Relaxed surfaces of WB3 (R-3m)

Miller indices refer to the conventional cell with roughly a = 5.2 Å, c = 9.4 Å. A slab's termination, or an adsorbate's site, needn't be the most stable one. Unless it was free, the lattice is the bulk crystal's, which may come from another functional.

A (10-11) slab with H added as an adsorbate (B24HW8), relaxed in r2SCAN with the first 16 atoms held:
33
Lattice="3.1163 4.1586 0 -5.5495 4.1586 0 0 0 21.5163" pbc="T T F"
B -1.251 1.946 6.143
B -3.436 4.813 6.143
B 0.897 4.813 6.143
B -2.468 6.105 6.143
W -0.087 0.066 6.896
W -1.304 4.224 6.896
B -0.141 2.292 7.367
B -3.456 3.65 7.367
B 0.877 3.65 7.367
B -1.358 6.451 7.367
W -2.326 1.743 8.209
W -3.542 5.901 8.209
B -0.141 1.186 8.826
B -2.395 3.961 8.826
B 1.938 3.961 8.826
B -1.358 5.345 8.826
B 0.839 1.534 10.195
B -2.459 2.918 10.19
B 1.888 2.924 10.187
B -0.383 5.683 10.182
W -2.535 5.13 10.849
W 1.796 5.145 10.804
B -1.389 3.218 11.627
B -4.697 4.608 11.594
B -0.377 4.593 11.642
B -2.618 7.409 11.632
W 0.785 2.677 12.149
W -0.438 6.803 12.147
B -1.397 2.048 12.874
B 0.745 4.908 12.885
B -3.618 4.952 12.921
B -2.609 6.266 12.871
H -3.502 3.956 13.699

A (10-11) slab with OH added as an adsorbate (B24HOW8), relaxed in r2SCAN with the first 16 atoms held:
34
Lattice="3.1163 4.1586 0 -5.5495 4.1586 0 0 0 21.5163" pbc="T T F"
B -1.251 1.946 6.143
B -3.436 4.813 6.143
B 0.897 4.813 6.143
B -2.468 6.105 6.143
W -0.087 0.066 6.896
W -1.304 4.224 6.896
B -0.141 2.292 7.367
B -3.456 3.65 7.367
B 0.877 3.65 7.367
B -1.358 6.451 7.367
W -2.326 1.743 8.209
W -3.542 5.901 8.209
B -0.141 1.186 8.826
B -2.395 3.961 8.826
B 1.938 3.961 8.826
B -1.358 5.345 8.826
B 0.843 1.539 10.199
B -2.464 2.916 10.192
B 1.896 2.926 10.183
B -0.377 5.681 10.169
W -1.318 0.994 10.804
W -2.528 5.138 10.853
B -1.405 3.219 11.622
B -4.678 4.612 11.599
B -0.38 4.594 11.636
B -2.601 7.416 11.62
W 0.778 2.691 12.153
W -0.435 6.755 12.165
B -1.37 2.032 12.868
B 0.76 4.885 12.884
B -2.64 6.31 12.858
B -3.658 5.024 13.014
O -3.591 3.915 13.939
H -2.755 3.909 14.424
